Relaxed structures: Mg2Ag3In

Films of Mg2Ag3In with (11-20) faces were cut to different thicknesses. Each has the bulk's composition, and bare surfaces. Indices refer to the conventional cell of the ordered crystal (P-3m1). On the cubic axes of the simpler crystal in which Mg and In aren't told apart, (11-20) is of the type {110}. The in-plane lattice was held at the bulk's, and all atoms relaxed.

Mg2Ag3In (P-3m1), relaxed in r2SCAN+D3(BJ)-ATM:
{"group": "P-3m1", "cell": {"a": 4.692, "c": 5.731}, "sites": [["Ag", "1a", 0, 0, 0], ["Ag", "2d", "1/3", "2/3", 0.6792], ["In", "1b", 0, 0, 0.5], ["Mg", "2d", "1/3", "2/3", 0.1719]]}

The (11-20) surface of Mg2Ag3In (P-3m1), 4.7 Å film, relaxed in r2SCAN:
12
Lattice="5.7604 0 0 0 8.1664 0 0 0 15.3406" pbc="T T F"
Mg 4.66 1.306 6.35
Mg 1.1 6.861 6.35
In 2.88 4.083 6.485
Ag 1.721 1.495 6.558
Ag 4.039 6.671 6.558
Ag 0 4.083 6.653
Ag 0 0 8.688
Ag 4.039 2.588 8.783
Ag 1.721 5.579 8.783
In 2.88 0 8.856
Mg 1.1 2.777 8.991
Mg 4.66 5.389 8.991

The (11-20) surface of Mg2Ag3In (P-3m1), 4.7 Å film, relaxed in PBEsol:
12
Lattice="5.7204 0 0 0 8.1082 0 0 0 15.3406" pbc="T T F"
Mg 4.603 1.293 6.317
Mg 1.117 6.815 6.317
In 2.86 4.054 6.5
Ag 1.684 1.505 6.586
Ag 4.036 6.604 6.586
Ag 0 4.054 6.709
Ag 0 0 8.631
In 2.86 0 8.841
Ag 4.036 2.55 8.755
Ag 1.684 5.559 8.755
Mg 1.117 2.761 9.024
Mg 4.603 5.347 9.024

The (11-20) surface of Mg2Ag3In (P-3m1), 4.7 Å film, relaxed in r2SCAN+D3(BJ)-ATM:
12
Lattice="5.7305 0 0 0 8.126 0 0 0 15.3406" pbc="T T F"
Mg 4.633 1.303 6.342
Mg 1.098 6.823 6.342
In 2.865 4.063 6.475
Ag 1.712 1.484 6.562
Ag 4.018 6.642 6.562
Ag 0 4.063 6.663
Ag 0 0 8.677
Ag 4.018 2.579 8.779
Ag 1.712 5.547 8.779
In 2.865 0 8.866
Mg 1.098 2.76 8.999
Mg 4.633 5.366 8.999

The (11-20) surface of Mg2Ag3In (P-3m1), 7.0 Å film, relaxed in r2SCAN:
18
Lattice="5.7604 0 0 0 8.1664 0 0 0 17.6812" pbc="T T F"
In 2.88 4.083 6.215
Mg 4.666 1.356 6.455
Ag 1.761 1.457 6.543
Ag 0 4.083 6.522
Ag 3.999 6.709 6.543
Mg 1.094 6.811 6.455
Ag 0 0 8.841
In 2.88 0 8.841
Mg 0.895 2.745 8.841
Ag 3.785 2.808 8.841
Ag 1.976 5.359 8.841
Mg 4.866 5.421 8.841
Ag 1.761 1.457 11.138
Ag 3.999 6.709 11.138
Mg 4.666 1.356 11.226
Ag 0 4.083 11.159
Mg 1.094 6.811 11.226
In 2.88 4.083 11.466

The (11-20) surface of Mg2Ag3In (P-3m1), 7.0 Å film, relaxed in PBEsol:
18
Lattice="5.7204 0 0 0 8.1082 0 0 0 17.6812" pbc="T T F"
In 2.86 4.054 6.244
Mg 4.639 1.345 6.452
Ag 0 4.054 6.531
Mg 1.081 6.763 6.452
Ag 1.755 1.447 6.567
Ag 3.965 6.661 6.567
Ag 0 0 8.841
In 2.86 0 8.841
Mg 0.883 2.731 8.841
Ag 3.752 2.78 8.841
Ag 1.968 5.328 8.841
Mg 4.837 5.377 8.841
Ag 1.755 1.447 11.114
Ag 3.965 6.661 11.114
Mg 4.639 1.345 11.23
Ag 0 4.054 11.15
Mg 1.081 6.763 11.23
In 2.86 4.054 11.437

The (11-20) surface of Mg2Ag3In (P-3m1), 7.0 Å film, relaxed in r2SCAN+D3(BJ)-ATM:
18
Lattice="5.7305 0 0 0 8.126 0 0 0 17.6812" pbc="T T F"
In 2.865 4.063 6.221
Ag 1.755 1.444 6.549
Mg 4.643 1.351 6.455
Ag 0 4.063 6.533
Ag 3.975 6.682 6.549
Mg 1.088 6.775 6.455
Ag 0 0 8.841
In 2.865 0 8.841
Mg 0.895 2.73 8.841
Ag 3.77 2.792 8.841
Ag 1.961 5.334 8.841
Mg 4.835 5.396 8.841
Ag 1.755 1.444 11.132
Ag 0 4.063 11.148
Ag 3.975 6.682 11.132
Mg 4.643 1.351 11.226
Mg 1.088 6.775 11.226
In 2.865 4.063 11.461

The (11-20) surface of Mg2Ag3In (P-3m1), 9.4 Å film, relaxed in r2SCAN:
24
Lattice="5.7604 0 0 0 8.1664 0 0 0 20.0219" pbc="T T F"
In 2.88 4.083 6.204
Mg 4.63 1.353 6.372
Mg 1.131 6.813 6.372
Ag 1.694 1.53 6.58
Ag 4.067 6.637 6.58
Ag 0 4.083 6.659
Ag 0 0 8.655
In 2.88 0 8.767
Ag 3.847 2.783 8.754
Ag 1.913 5.384 8.754
Mg 0.959 2.735 8.969
Mg 4.801 5.431 8.969
Mg 4.801 1.348 11.053
Mg 0.959 6.818 11.053
Ag 1.913 1.3 11.267
In 2.88 4.083 11.255
Ag 3.847 6.866 11.267
Ag 0 4.083 11.367
Ag 0 0 13.362
Ag 4.067 2.553 13.441
Ag 1.694 5.613 13.441
Mg 1.131 2.73 13.65
Mg 4.63 5.436 13.65
In 2.88 0 13.818

The (11-20) surface of Mg2Ag3In (P-3m1), 9.4 Å film, relaxed in PBEsol:
24
Lattice="5.7204 0 0 0 8.1082 0 0 0 20.0219" pbc="T T F"
In 2.86 4.054 6.229
Mg 4.594 1.338 6.36
Mg 1.126 6.771 6.36
Ag 1.682 1.523 6.616
Ag 4.038 6.585 6.616
Ag 0 4.054 6.69
Ag 0 0 8.629
Ag 3.816 2.757 8.739
Ag 1.905 5.351 8.739
In 2.86 0 8.788
Mg 0.949 2.719 8.991
Mg 4.771 5.389 8.991
Mg 4.771 1.335 11.031
Mg 0.949 6.773 11.031
In 2.86 4.054 11.234
Ag 1.905 1.297 11.283
Ag 3.816 6.811 11.283
Ag 0 4.054 11.393
Ag 0 0 13.332
Ag 4.038 2.531 13.406
Ag 1.682 5.577 13.406
Mg 1.126 2.717 13.662
Mg 4.594 5.392 13.662
In 2.86 0 13.793

The (11-20) surface of Mg2Ag3In (P-3m1), 9.4 Å film, relaxed in r2SCAN+D3(BJ)-ATM:
24
Lattice="5.7305 0 0 0 8.126 0 0 0 20.0219" pbc="T T F"
In 2.865 4.063 6.213
Mg 4.611 1.341 6.372
Mg 1.12 6.785 6.372
Ag 1.693 1.512 6.589
Ag 4.037 6.614 6.589
Ag 0 4.063 6.674
Ag 0 0 8.671
In 2.865 0 8.782
Ag 3.84 2.762 8.753
Ag 1.891 5.364 8.753
Mg 0.963 2.719 8.971
Mg 4.767 5.407 8.971
Mg 4.767 1.344 11.051
Mg 0.963 6.781 11.051
In 2.865 4.063 11.239
Ag 1.891 1.301 11.268
Ag 3.84 6.825 11.268
Ag 0 4.063 11.351
Ag 0 0 13.348
Ag 4.037 2.551 13.433
Ag 1.693 5.575 13.433
Mg 1.12 2.722 13.65
Mg 4.611 5.404 13.65
In 2.865 0 13.809
